Relaxed structures: R-3 CaPtF6(01-12) on P63mc InN(10-10)

2 cells of CaPtF6(01-12) on 3 of InN(10-10), with [01-1-1] along [0001]; the film is strained by +4.8% and −0.9% in the plane and +0.7% along its normal. The learned potential PET-MAD placed the film on the substrate, for up to three pairs of terminations. DFT then relaxed up to 6 Å on each side of the interface, with the rest of the substrate held and the rest of the film rigid, and the same atoms of each slab alone.

The interface (10 Ca, 60 F, 48 In, 48 N and 10 Pt atoms), relaxed in r2SCAN+rVV10:
176
Lattice="0 5.723 0 -10.6212 0 0 0 0 56" pbc="T T F"
N -8.852 3.538 6.858
N -5.312 3.538 6.858
N -1.771 3.538 6.858
In -8.853 5.551 7.146
In -5.313 5.551 7.146
In -1.772 5.551 7.146
In -7.081 2.881 7.788
In -3.54 2.881 7.788
In 0 2.881 7.788
N -7.083 0.724 7.872
N -3.542 0.724 7.872
N -0.002 0.724 7.872
N -7.081 3.559 9.906
N -3.541 3.559 9.906
N -0.001 3.559 9.906
In -7.082 5.714 9.974
In -3.542 5.714 9.974
In -0.001 5.714 9.974
N -8.852 0.715 10.933
N -5.312 0.715 10.933
N -1.772 0.715 10.933
In -8.851 2.888 10.923
In -5.311 2.888 10.923
In -1.771 2.888 10.923
In -8.851 0.011 12.979
In -5.311 0.011 12.979
In -1.77 0.011 12.979
N -8.851 3.566 12.979
N -5.311 3.566 12.979
N -1.77 3.566 12.979
N -7.081 0.705 14.001
N -3.54 0.705 14.001
N 0 0.705 14.001
In -7.081 2.872 14.001
In -3.54 2.872 14.001
In 0 2.872 14.001
In -7.081 0.011 16.045
In -3.54 0.011 16.045
In 0 0.011 16.045
N -7.081 3.566 16.045
N -3.54 3.566 16.045
N 0 3.566 16.045
N -8.851 0.705 17.067
N -5.311 0.705 17.067
N -1.77 0.705 17.067
In -8.851 2.872 17.067
In -5.311 2.872 17.067
In -1.77 2.872 17.067
In -8.851 0.011 19.111
In -5.311 0.011 19.111
In -1.77 0.011 19.111
N -8.851 3.566 19.111
N -5.311 3.566 19.111
N -1.77 3.566 19.111
N -7.081 0.705 20.133
N -3.54 0.705 20.133
N 0 0.705 20.133
In -7.081 2.872 20.133
In -3.54 2.872 20.133
In 0 2.872 20.133
In -7.081 0.011 22.177
In -3.54 0.011 22.177
In 0 0.011 22.177
N -7.081 3.566 22.177
N -3.54 3.566 22.177
N 0 3.566 22.177
N -8.851 0.705 23.199
N -5.311 0.705 23.199
N -1.77 0.705 23.199
In -8.851 2.872 23.199
In -5.311 2.872 23.199
In -1.77 2.872 23.199
N -8.871 3.583 25.239
N -5.322 3.582 25.229
N -1.732 3.585 25.213
In -8.875 0.034 25.28
In -5.329 0.03 25.261
In -1.729 0.026 25.26
In -3.516 2.855 26.134
N -3.521 0.704 26.214
In -7.096 2.869 26.203
N -7.104 0.707 26.297
In -0.004 2.87 26.251
N -0.001 0.7 26.396
N -3.487 3.577 28.153
N -7.095 3.597 28.268
N -0.016 3.589 28.323
In -3.537 5.722 28.293
In -7.079 0.025 28.42
In -0.015 0.029 28.548
In -5.287 2.714 28.949
In -8.837 2.737 29.091
In -1.799 2.745 29.108
N -5.266 0.685 29.253
N -8.821 0.695 29.536
N -1.871 0.688 29.487
F -4.33 3.712 30.679
F -9.246 3.813 30.989
F -1.446 4.117 31.423
F -6.554 2.075 31.561
F -0.429 1.574 31.714
F -6.66 4.724 31.742
Ca -2.548 0.418 31.937
Ca -8.275 0.515 32.007
Pt -5.341 3.423 32.308
Pt -10.534 3.326 32.391
F -3.977 2.089 32.724
F -4.177 4.834 32.935
F -10.03 5.081 33.034
F -9.051 2.408 33.202
F -1.099 2.928 33.856
F -6.31 3.155 33.955
F -7.409 0.184 34.173
F -2.01 0.151 34.19
F -9.74 0.823 35.392
F -4.404 0.823 35.352
F -8.983 3.913 35.401
F -3.624 3.879 35.409
Pt -8.153 5.58 35.941
Pt -2.832 5.572 35.937
Ca -5.497 2.703 35.982
Ca -0.2 2.708 35.974
F -7.357 1.534 36.526
F -2.046 1.534 36.526
F -6.602 4.577 36.581
F -1.291 4.577 36.581
F -8.945 5.259 37.674
F -3.634 5.259 37.674
F -9.985 2.368 38.004
F -4.675 2.368 38.004
F -7.016 3.049 39.096
F -1.705 3.049 39.096
F -6.262 0.366 39.154
F -0.952 0.366 39.154
Pt -5.482 2.051 39.745
Pt -0.172 2.051 39.745
Ca -8.139 4.912 39.745
Ca -2.828 4.912 39.745
F -10.012 3.735 40.338
F -4.701 3.735 40.338
F -9.257 1.055 40.393
F -3.946 1.055 40.393
F -6.29 1.738 41.486
F -0.979 1.738 41.486
F -7.33 4.569 41.816
F -2.019 4.569 41.816
F -9.671 5.251 42.908
F -4.36 5.251 42.908
F -8.918 2.567 42.965
F -3.607 2.567 42.965
Ca -5.484 1.391 43.557
Ca -0.173 1.391 43.557
Pt -8.138 4.252 43.557
Pt -2.827 4.252 43.557
F -7.33 0.195 44.151
F -2.019 0.195 44.151
F -6.593 3.261 44.2
F -1.282 3.261 44.2
F -8.999 3.948 45.272
F -3.689 3.948 45.272
F -9.987 1.077 45.652
F -4.676 1.077 45.652
F -6.322 4.79 46.82
F -1.011 4.79 46.82
F -7.056 1.742 46.864
F -1.745 1.742 46.864
Ca -8.199 3.615 47.285
Ca -2.889 3.615 47.285
Pt -5.499 0.723 47.417
Pt -0.189 0.723 47.417
F -9.964 2.379 48.013
F -4.653 2.379 48.013
F -9.246 5.443 47.981
F -3.935 5.443 47.981
F -6.33 0.396 49.099
F -1.02 0.396 49.099

The strained slab of R-3 CaPtF6(01-12) alone (10 Ca, 60 F and 10 Pt atoms), relaxed in r2SCAN+rVV10:
80
Lattice="0 5.723 0 -10.6212 0 0 0 0 32" pbc="T T F"
F -4.413 3.217 6.695
F -9.607 4.192 6.936
F -0.787 1.871 7.512
F -6.772 4.396 7.615
F -1.512 4.522 7.878
F -6.31 1.694 7.987
Ca -8.09 0.309 8.358
Ca -2.567 0.678 8.438
Pt -5.327 3.338 8.365
Pt -10.614 3.432 8.39
F -4.346 4.992 8.711
F -9.097 2.302 8.844
F -3.886 2.297 9.147
F -9.885 4.981 9.302
F -0.961 2.727 9.956
F -6.232 3.37 10.119
F -1.961 0.101 10.473
F -7.331 0.209 10.451
F -9.703 0.832 11.591
F -4.394 0.806 11.575
F -8.945 3.881 11.636
F -3.615 3.881 11.617
Ca -5.507 2.704 12.136
Ca -0.202 2.701 12.15
Pt -8.142 5.567 12.183
Pt -2.83 5.558 12.188
F -7.358 1.522 12.759
F -2.047 1.522 12.759
F -6.603 4.565 12.815
F -1.292 4.565 12.815
F -8.946 5.247 13.907
F -3.635 5.247 13.907
F -9.987 2.356 14.238
F -4.676 2.356 14.238
F -7.017 3.037 15.33
F -1.706 3.037 15.33
F -6.263 0.354 15.387
F -0.953 0.354 15.387
Pt -5.484 2.039 15.978
Pt -0.173 2.039 15.978
Ca -8.14 4.901 15.979
Ca -2.829 4.901 15.979
F -9.258 1.043 16.627
F -3.947 1.043 16.627
F -10.013 3.723 16.571
F -4.703 3.723 16.571
F -6.291 1.726 17.719
F -0.98 1.726 17.719
F -7.331 4.557 18.049
F -2.021 4.557 18.049
F -9.672 5.239 19.142
F -4.362 5.239 19.142
F -8.919 2.555 19.199
F -3.608 2.555 19.199
Ca -5.485 1.379 19.79
Ca -0.174 1.379 19.79
Pt -8.139 4.24 19.79
Pt -2.828 4.24 19.79
F -7.331 0.183 20.384
F -2.021 0.183 20.384
F -6.594 3.249 20.434
F -1.284 3.249 20.434
F -9.001 3.936 21.505
F -3.69 3.936 21.505
F -9.988 1.065 21.886
F -4.677 1.065 21.886
F -7.057 1.73 23.098
F -1.746 1.73 23.098
F -6.323 4.778 23.053
F -1.012 4.778 23.053
Ca -8.201 3.603 23.519
Ca -2.89 3.603 23.519
Pt -5.5 0.711 23.651
Pt -0.19 0.711 23.651
F -9.965 2.367 24.246
F -4.654 2.367 24.246
F -9.247 5.431 24.214
F -3.936 5.431 24.214
F -6.331 0.384 25.333
F -1.021 0.384 25.333
